Relaxed structures from a DFT study of Cu on Ga's site at the Ga core of the 90° Shockley partial in GaAs (F-43m)

They can include metastable forms and reference structures, such as a clean host or a free molecule. Learned potentials proposed many of the starting structures, and made any amorphous part.

The defect in the dipole's cell (As288CuGa287, charge -1, net moment 1 μB), relaxed in r2SCAN:
576
Lattice="19.6274 -19.6999 0.0151 21.968 19.6999 -0.0305 0 0 16.0337" pbc="T T T"
Ga 22.719 -15.997 0.009
As 15.68 -13.53 0.01
As 22.621 -13.54 0.006
Ga 18.003 -12.708 0.01
As 10.986 -10.234 0.022
As 17.972 -10.25 0.007
Ga 20.291 -9.434 0.004
As 20.328 -6.976 0.004
As 27.203 -6.997 -0.002
Ga 22.643 -6.154 0.001
Ga 29.505 -6.207 0.017
Ga 8.639 -6.004 0.022
As 22.767 -3.693 -0.001
As 29.562 -3.748 0.01
As 8.578 -3.524 0.031
Ga 3.807 -2.866 0.016
Ga 18.178 -2.877 -0.001
As 18.528 -0.43 -0.003
Ga 1.103 0.413 0.021
Ga 7.927 0.427 0.04
As 35.443 2.829 0.003
As 21.139 2.869 -0.007
Ga 16.623 3.727 -0.003
Ga 23.469 3.711 -0.008
Ga 37.756 3.714 -0.013
As 30.603 6.117 0.03
As 16.701 6.167 0.003
As 23.585 6.168 -0.004
Ga 18.994 6.98 -0.004
Ga 25.915 6.991 0.001
Ga 32.94 6.978 0
As 12.132 9.396 -0.014
As 19.019 9.429 0.001
As 25.959 9.455 -0.002
Ga 14.427 10.193 0.024
Ga 21.316 10.261 -0.007
Ga 28.289 10.3 0.011
As 21.278 12.717 -0.01
As 28.282 12.771 -0.004
Ga 16.685 13.458 -0.01
Ga 23.583 13.545 -0.012
As 23.467 16 -0.021
Ga 18.845 16.796 -0.021
As 3.44 -0.414 0.075
Ga 30.585 3.63 0.084
As 14.402 12.635 0.067
Ga 31.87 -3.018 0.214
Ga 13.863 0.567 0.234
As 32.426 -0.627 0.722
Ga 11.601 0.503 1.287
As 34.719 -0.617 1.742
As 12.223 -3.569 1.796
As 28.789 -0.474 1.947
Ga 24.323 0.427 1.93
As 10.946 2.868 1.893
Ga 8.703 6.998 1.944
As 16.979 -16.817 2.011
Ga 19.285 -15.986 2.014
As 19.17 -13.534 2.011
As 26.042 -13.507 1.988
Ga 14.474 -12.736 2.015
Ga 21.476 -12.716 2.009
As 14.469 -10.257 2.008
As 21.441 -10.261 2.006
As 28.306 -10.268 1.987
Ga 30.615 -9.519 1.999
Ga 9.823 -9.354 2.026
Ga 16.804 -9.429 2.014
Ga 23.743 -9.436 2.005
As 30.606 -7.089 2.006
As 16.845 -6.965 2.017
As 23.772 -6.983 2.003
As 9.851 -6.865 2.014
Ga 19.179 -6.154 2.011
Ga 26.076 -6.179 1.999
Ga 12.213 -6.014 1.966
As 5.017 -3.657 2.032
As 19.309 -3.694 2.013
As 26.169 -3.72 1.996
Ga 35.103 -3.037 2.007
Ga 14.632 -2.861 1.987
Ga 21.642 -2.861 1.998
Ga 28.47 -2.933 2.011
Ga 7.348 -2.785 2.039
As 15.185 -0.433 2.045
As 21.97 -0.411 1.98
Ga 17.471 0.395 2.021
Ga 39.268 0.43 1.971
As 4.23 2.871 1.998
As 17.708 2.855 2
As 24.635 2.875 1.985
Ga 34.154 3.583 2.007
Ga 20.01 3.691 1.999
Ga 27.006 3.677 1.995
Ga 6.484 3.752 1.963
Ga 13.189 3.772 1.965
As 20.124 6.148 2
As 27.09 6.147 1.999
As 34.101 6.083 1.994
As 13.257 6.201 1.998
Ga 15.561 6.961 2.007
Ga 22.431 6.987 2
Ga 29.437 6.962 2.039
As 15.574 9.402 2.024
As 22.472 9.445 1.999
As 29.47 9.449 2.013
Ga 17.863 10.229 2.006
Ga 24.788 10.278 2
As 17.827 12.679 2.006
As 24.765 12.737 1.995
Ga 20.112 13.519 1.996
Ga 27.086 13.585 1.998
As 19.998 15.973 1.984
Ga 22.279 16.814 1.981
As 21.951 19.271 1.985
Ga 32.889 -6.309 2.113
Ga 4.65 0.422 2.061
As 31.706 2.777 2.136
As 32.853 -3.876 2.237
As 7.027 -0.328 2.184
Ga 31.032 0.401 2.451
As 11.763 -0.397 3.635
Ga 11.238 -2.809 3.882
As 38.069 -0.431 3.913
Ga 27.644 0.408 3.901
Ga 35.688 0.417 3.879
Ga 9.857 3.783 3.915
As 9.844 6.218 3.94
As 20.436 -16.826 4.017
Ga 22.729 -15.998 4.02
As 15.676 -13.542 4.014
As 22.618 -13.547 4.013
Ga 18.001 -12.719 4.014
Ga 24.909 -12.725 4.007
As 17.975 -10.261 4.012
As 24.866 -10.278 4.006
As 10.984 -10.249 4.023
Ga 27.162 -9.486 3.996
Ga 13.314 -9.387 4.012
Ga 20.293 -9.442 4.01
As 27.161 -7.051 4.003
As 20.333 -6.986 4.008
As 13.339 -6.91 3.994
Ga 29.468 -6.339 4.009
Ga 22.643 -6.156 4.005
Ga 15.69 -6.113 4.026
Ga 8.683 -5.984 4.02
As 29.461 -3.922 3.998
As 36.232 -3.772 4.031
As 22.764 -3.7 3.999
As 15.791 -3.65 4.027
As 8.706 -3.483 4.02
Ga 3.78 -2.878 4.021
Ga 18.162 -2.859 4.017
Ga 25.076 -2.878 3.996
As 3.439 -0.422 4.014
As 25.346 -0.423 3.97
Ga 1.124 0.418 3.994
Ga 14.052 0.38 4.035
Ga 20.862 0.416 4.016
As 28.147 2.832 4.022
As 14.282 2.855 3.956
As 21.15 2.868 3.999
As 35.412 2.86 3.995
As 7.568 2.994 3.989
Ga 16.574 3.672 3.997
Ga 23.481 3.703 3.993
Ga 37.753 3.701 3.977
As 16.677 6.129 4.009
As 23.594 6.165 3.998
Ga 12.134 7 3.998
Ga 18.975 6.955 4.003
Ga 25.924 6.994 4
Ga 32.94 6.959 4.007
As 12.128 9.43 4.006
As 19.008 9.408 4.005
As 25.971 9.463 4
Ga 14.435 10.183 4.035
Ga 21.306 10.248 4.003
Ga 28.303 10.314 4.009
As 21.27 12.704 3.999
As 28.312 12.795 3.998
Ga 16.685 13.476 4.018
Ga 23.574 13.533 3.996
As 23.449 15.986 3.989
Ga 18.846 16.816 3.98
As 18.515 -0.412 4.064
Ga 30.567 3.62 4.13
As 30.596 6.107 4.071
As 14.42 12.615 4.077
Ga 31.669 -3.045 4.241
Ga 8.061 0.6 4.271
As 31.154 -0.639 4.768
Ga 10.303 0.577 5.309
As 28.851 -0.623 5.76
As 34.773 -0.48 5.927
Ga 39.246 0.418 5.927
As 10.936 2.905 5.899
As 16.956 -16.826 6.015
Ga 19.271 -15.999 6.019
As 19.161 -13.544 6.021
As 26.042 -13.509 6.024
Ga 14.512 -12.703 6.021
Ga 21.47 -12.727 6.019
As 21.434 -10.271 6.016
As 28.309 -10.27 6
As 14.491 -10.24 6.01
Ga 30.61 -9.495 6.027
Ga 9.822 -9.381 6.029
Ga 16.822 -9.427 6.016
Ga 23.735 -9.447 6.009
As 30.603 -7.062 6.037
As 16.866 -6.971 6.012
As 23.759 -6.997 6.011
As 9.833 -6.894 6.027
Ga 19.195 -6.156 6.013
Ga 26.063 -6.209 6.009
Ga 12.188 -6.055 6.012
As 26.13 -3.761 6.008
As 5.001 -3.697 6.015
As 19.326 -3.7 6.006
As 12.235 -3.572 6.013
Ga 28.427 -3.028 5.983
Ga 21.656 -2.867 6.007
Ga 35.075 -2.945 6.017
Ga 7.318 -2.82 6.003
As 21.984 -0.418 6.012
Ga 24.301 0.438 5.994
As 4.23 2.872 6.012
As 17.692 2.856 6.008
As 24.617 2.883 6.006
Ga 6.496 3.749 6.018
Ga 13.225 3.697 5.968
Ga 20.007 3.682 6.001
Ga 26.973 3.703 6
Ga 34.231 3.697 6.037
As 13.254 6.15 5.988
As 20.12 6.142 6.007
As 27.076 6.163 6.012
As 34.153 6.159 6.01
Ga 15.55 6.948 6.015
Ga 8.708 6.989 5.962
Ga 22.43 6.975 6.002
Ga 29.42 6.982 6.048
As 15.572 9.392 6.037
As 22.468 9.433 6.005
As 29.459 9.458 6.022
Ga 17.865 10.214 6.01
Ga 24.783 10.259 6.004
As 17.837 12.662 6.009
As 24.752 12.718 5.999
Ga 20.114 13.526 6.001
Ga 27.071 13.55 5.996
As 20 15.985 5.99
Ga 22.283 16.823 5.992
As 21.968 19.283 5.963
Ga 32.897 -6.297 6.091
Ga 14.647 -2.798 6.052
As 6.748 -0.408 6.085
Ga 4.47 0.408 6.051
Ga 17.32 0.408 6.066
As 32.864 -3.861 6.171
As 14.932 -0.344 6.188
As 31.905 2.828 6.151
Ga 32.547 0.445 6.458
As 10.196 -0.398 7.627
Ga 10.823 -2.785 7.916
As 25.506 -0.421 7.935
Ga 27.896 0.42 7.896
Ga 35.925 0.393 7.883
Ga 9.872 3.755 7.921
As 20.428 -16.829 8.026
Ga 22.721 -16.001 8.025
As 15.681 -13.535 8.028
As 22.623 -13.543 8.023
Ga 18.004 -12.713 8.027
Ga 24.906 -12.684 8.015
As 17.975 -10.255 8.024
As 10.983 -10.244 8.04
As 24.88 -10.24 8.015
Ga 13.321 -9.415 8.017
Ga 20.294 -9.437 8.021
Ga 27.185 -9.448 8.005
As 20.334 -6.98 8.021
As 27.204 -6.998 8.015
As 13.363 -6.947 7.995
Ga 22.648 -6.155 8.017
Ga 29.506 -6.208 8.034
Ga 8.605 -6.112 8.037
Ga 15.712 -6.144 8.017
As 36.223 -3.798 8.004
As 8.505 -3.659 8.037
As 15.842 -3.689 8.009
As 22.773 -3.694 8.014
As 29.561 -3.748 8.027
Ga 3.814 -2.869 8.033
Ga 18.197 -2.875 8.014
Ga 25.088 -2.865 8.007
As 18.534 -0.429 8.013
As 38.22 -0.438 7.965
Ga 1.101 0.412 8.036
Ga 20.851 0.418 7.997
As 35.441 2.829 8.02
As 7.626 2.87 7.997
As 21.139 2.868 8.01
As 28.183 2.86 7.981
As 14.356 2.989 8.004
Ga 16.637 3.741 8.013
Ga 23.468 3.707 8.008
Ga 37.756 3.71 8.005
As 30.601 6.112 8.047
As 9.84 6.192 7.96
As 16.708 6.178 8.02
As 23.58 6.163 8.013
Ga 12.137 6.967 7.99
Ga 19 6.986 8.013
Ga 25.91 6.98 8.018
Ga 32.939 6.969 8.017
As 12.132 9.4 8.002
As 19.021 9.433 8.018
As 25.948 9.44 8.015
Ga 14.427 10.196 8.041
Ga 21.318 10.263 8.01
Ga 28.275 10.269 8.028
As 21.279 12.718 8.007
As 28.25 12.731 8.013
Ga 16.685 13.459 8.007
Ga 23.584 13.543 8.005
As 23.472 15.998 7.996
Ga 18.844 16.797 7.997
As 3.44 -0.419 8.089
Ga 7.906 0.386 8.066
Ga 30.584 3.627 8.101
As 14.402 12.637 8.084
Ga 31.87 -3.018 8.231
Ga 13.888 0.602 8.276
As 32.425 -0.627 8.74
Ga 11.644 0.589 9.313
As 34.718 -0.617 9.759
As 12.25 -3.568 9.869
Ga 24.326 0.427 9.947
As 10.969 2.914 9.907
As 16.979 -16.818 10.028
Ga 19.285 -15.988 10.031
As 19.171 -13.536 10.028
As 26.044 -13.512 10.003
Ga 14.474 -12.741 10.033
Ga 21.477 -12.717 10.024
As 14.471 -10.262 10.028
As 21.443 -10.263 10.023
As 28.308 -10.272 10.006
Ga 30.615 -9.519 10.017
Ga 16.807 -9.435 10.029
Ga 23.744 -9.436 10.022
As 30.605 -7.09 10.023
As 16.852 -6.971 10.033
As 23.773 -6.983 10.021
As 9.835 -6.886 10.041
Ga 19.185 -6.156 10.025
Ga 26.077 -6.179 10.017
Ga 12.193 -6.047 9.966
As 5.027 -3.668 10.047
As 19.32 -3.696 10.027
As 26.169 -3.72 10.014
Ga 35.102 -3.037 10.024
Ga 21.65 -2.861 10.014
Ga 28.471 -2.934 10.029
Ga 14.693 -2.822 9.993
As 28.789 -0.474 9.964
As 21.974 -0.411 9.997
Ga 17.495 0.402 10.045
Ga 39.268 0.429 9.988
As 4.235 2.867 10.013
As 17.713 2.861 10.018
As 24.635 2.874 10.002
Ga 34.153 3.583 10.026
Ga 6.491 3.746 9.974
Ga 20.014 3.694 10.018
Ga 27.006 3.675 10.013
Ga 13.21 3.805 9.984
As 27.088 6.144 10.017
As 34.1 6.082 10.014
As 13.268 6.226 10.016
As 20.126 6.15 10.018
Ga 8.706 6.993 9.964
Ga 15.571 6.974 10.025
Ga 22.432 6.987 10.018
As 15.579 9.412 10.041
As 22.471 9.445 10.017
As 29.466 9.441 10.033
Ga 17.868 10.235 10.024
Ga 24.787 10.274 10.019
As 17.829 12.683 10.023
As 24.762 12.734 10.013
Ga 20.115 13.521 10.013
Ga 27.084 13.572 10.023
As 20 15.975 10
Ga 22.281 16.813 9.997
As 21.952 19.27 10
Ga 9.822 -9.374 10.051
Ga 32.889 -6.309 10.13
Ga 7.359 -2.804 10.098
As 15.208 -0.407 10.072
Ga 4.641 0.416 10.076
Ga 29.436 6.955 10.058
As 7.019 -0.349 10.206
As 31.705 2.777 10.154
As 32.852 -3.876 10.255
Ga 31.032 0.401 10.469
As 11.749 -0.376 11.64
As 38.07 -0.431 11.93
Ga 27.644 0.408 11.919
Ga 35.689 0.417 11.897
Ga 9.859 3.768 11.943
As 20.436 -16.827 12.033
Ga 22.728 -15.998 12.034
As 15.677 -13.542 12.033
As 22.617 -13.547 12.029
Ga 18.001 -12.718 12.03
Ga 24.909 -12.725 12.021
As 17.975 -10.261 12.03
As 24.866 -10.278 12.022
Ga 27.163 -9.488 12.014
Ga 13.312 -9.374 12.023
Ga 20.293 -9.442 12.026
As 27.161 -7.052 12.021
As 20.333 -6.985 12.026
As 13.334 -6.892 12.006
Ga 29.469 -6.34 12.027
Ga 22.643 -6.155 12.022
Ga 15.69 -6.11 12.03
As 29.461 -3.923 12.017
As 36.232 -3.772 12.047
As 22.764 -3.699 12.018
As 15.802 -3.648 12.036
Ga 3.784 -2.879 12.039
Ga 18.17 -2.858 12.025
Ga 25.076 -2.877 12.014
Ga 11.256 -2.784 11.972
As 3.436 -0.424 12.031
As 25.347 -0.422 11.989
Ga 1.123 0.418 12.01
Ga 20.87 0.417 12.036
As 28.147 2.833 12.041
As 14.283 2.858 11.972
As 21.152 2.87 12.018
As 35.413 2.86 12.013
As 7.567 2.99 12.003
Ga 16.575 3.673 12.017
Ga 23.482 3.704 12.011
Ga 37.753 3.701 11.995
As 16.679 6.13 12.027
As 9.847 6.207 11.961
As 23.595 6.166 12.017
Ga 12.134 7 12.019
Ga 18.977 6.956 12.021
Ga 25.925 6.995 12.018
Ga 32.941 6.963 12.028
As 12.127 9.43 12.025
As 19.009 9.409 12.023
As 25.972 9.464 12.019
Ga 21.307 10.249 12.022
Ga 28.305 10.316 12.03
As 21.271 12.705 12.017
As 28.314 12.797 12.021
Ga 16.685 13.476 12.035
Ga 23.575 13.533 12.015
As 23.452 15.986 12.003
Ga 18.847 16.816 11.997
As 10.985 -10.244 12.05
Ga 8.686 -5.977 12.058
As 8.716 -3.477 12.067
As 18.526 -0.412 12.086
Ga 14.042 0.382 12.06
Ga 30.568 3.622 12.149
As 30.597 6.109 12.091
Ga 14.435 10.183 12.054
As 14.42 12.615 12.094
Ga 31.669 -3.046 12.259
Ga 8.043 0.593 12.29
As 31.154 -0.639 12.785
Ga 10.276 0.546 13.338
As 28.851 -0.623 13.778
As 34.773 -0.481 13.944
Ga 39.247 0.418 13.945
As 10.933 2.879 13.93
As 16.957 -16.826 14.033
Ga 19.271 -15.998 14.036
As 19.161 -13.543 14.038
As 26.04 -13.505 14.038
Ga 14.511 -12.694 14.036
Ga 21.469 -12.725 14.035
As 21.433 -10.269 14.034
As 28.31 -10.273 14.018
As 14.488 -10.229 14.024
Ga 30.61 -9.496 14.046
Ga 16.82 -9.419 14.031
Ga 23.734 -9.447 14.025
As 16.859 -6.963 14.026
As 23.758 -6.996 14.028
Ga 19.189 -6.153 14.028
Ga 26.062 -6.208 14.026
Ga 12.204 -5.975 14.022
As 26.129 -3.76 14.026
As 4.998 -3.688 14.034
As 19.32 -3.698 14.025
Ga 28.426 -3.028 14.001
Ga 21.651 -2.866 14.025
Ga 35.076 -2.946 14.034
Ga 14.611 -2.827 14.048
As 21.986 -0.418 14.033
Ga 24.302 0.439 14.013
As 4.225 2.877 14.027
As 17.69 2.853 14.026
As 24.619 2.885 14.024
Ga 13.22 3.686 13.987
Ga 20.005 3.682 14.02
Ga 26.974 3.707 14.018
Ga 6.49 3.755 14.028
As 13.251 6.141 14.006
As 20.12 6.142 14.025
As 27.08 6.169 14.03
As 34.155 6.161 14.029
Ga 15.547 6.942 14.032
Ga 8.709 6.985 13.979
Ga 22.431 6.976 14.021
As 22.469 9.435 14.023
As 29.466 9.471 14.042
Ga 17.864 10.212 14.027
Ga 24.786 10.264 14.023
As 17.836 12.66 14.026
As 24.756 12.721 14.018
Ga 20.114 13.525 14.019
Ga 27.075 13.561 14.021
As 20.001 15.984 14.006
Ga 22.284 16.823 14.006
As 21.97 19.284 13.981
Ga 9.826 -9.35 14.054
As 30.603 -7.063 14.055
As 9.853 -6.858 14.057
Ga 32.897 -6.298 14.108
As 12.221 -3.511 14.097
Ga 7.317 -2.81 14.066
As 6.736 -0.397 14.11
Ga 4.464 0.415 14.068
Ga 17.315 0.405 14.081
Ga 34.233 3.699 14.055
Ga 29.423 6.993 14.067
As 15.57 9.388 14.054
As 32.865 -3.862 14.189
As 14.935 -0.368 14.194
As 31.906 2.829 14.168
Ga 32.548 0.445 14.475
As 10.144 -0.504 15.616
Ga 27.897 0.422 15.913
Ga 35.926 0.393 15.9
Ga 9.872 3.749 15.945
As 20.427 -16.828 16.043
Ga 24.904 -12.683 16.032
As 24.879 -10.239 16.031
Ga 13.32 -9.392 16.031
Ga 27.184 -9.446 16.02
As 13.356 -6.927 16.008
Ga 15.703 -6.132 16.033
As 36.224 -3.799 16.021
As 15.826 -3.68 16.026
Ga 25.084 -2.864 16.025
Cu 10.853 -2.79 15.964
As 25.506 -0.421 15.953
As 38.221 -0.438 15.982
Ga 20.845 0.418 16.015
As 7.616 2.895 16.012
As 28.184 2.862 15.998
As 14.343 2.96 16.021
As 9.84 6.187 15.979
Ga 12.136 6.962 16.008
